Relaxed structures from a DFT study of cleavage through a sheet of Sc on Co sites in the (0001) plane of Co (P63/mmc); 4.78 Sc per nm² or 1 per 4 primitive cells of the plane, neutral cell, cut between atomic planes 1.98 Å apart

They can include metastable forms, forms that only their symmetry keeps from distorting, and reference structures, such as a clean host or a free molecule. Many lattices were held, and may come from another functional. Learned potentials proposed many of the starting structures, and made any amorphous part.

A slab (31 Co and 1 Sc atoms, net moment 48.5 μB), relaxed in PBEsol with the first 8 atoms held:
32
Lattice="4.9146 0 0 2.4573 4.2562 0 0 0 26.4" pbc="T T F"
Co 1.228 0.71 12.203
Co 3.685 0.71 12.203
Co 2.457 2.838 12.203
Co 4.914 2.838 12.203
Co 2.457 1.419 14.188
Co 4.914 1.419 14.188
Co 3.685 3.547 14.188
Co 6.143 3.547 14.188
Co 2.457 1.419 6.294
Co 4.914 1.419 6.294
Co 3.685 3.547 6.295
Co 6.143 3.547 6.294
Co 1.228 0.709 8.222
Co 3.685 0.71 8.225
Co 2.457 2.838 8.222
Co 4.914 2.838 8.222
Co 2.457 1.419 10.233
Co 4.913 1.419 10.233
Co 3.685 3.547 10.233
Co 6.143 3.548 10.233
Co 3.685 0.71 16.149
Co 1.228 0.715 16.175
Co 2.452 2.835 16.175
Co 4.918 2.835 16.175
Co 3.685 3.547 18.138
Co 2.474 1.409 18.16
Co 4.896 1.409 18.16
Co 6.143 3.567 18.16
Co 1.228 0.716 20.052
Co 2.451 2.834 20.052
Co 4.92 2.834 20.052
Sc 3.685 0.71 20.855

A periodic cell of the crystal with a sheet of the guest (Co31Sc, net moment 46.7 μB), relaxed in PBEsol with its height free:
{"group": "P-6m2", "cell": {"a": 4.915, "c": 16.091}, "sites": [["Co", "1c", "1/3", "2/3", 0], ["Co", "2h", "1/3", "2/3", 0.2472], ["Co", "2i", "2/3", "1/3", 0.1226], ["Co", "2i", "2/3", "1/3", 0.378], ["Co", "3j", 0.3329, 0.1665, 0], ["Co", "3k", 0.3296, 0.1648, 0.5], ["Co", "6n", 0.1632, 0.3263, 0.3673], ["Co", "6n", 0.1665, 0.3329, 0.1234], ["Co", "6n", 0.3356, 0.1678, 0.2465], ["Sc", "1d", "1/3", "2/3", 0.5]]}
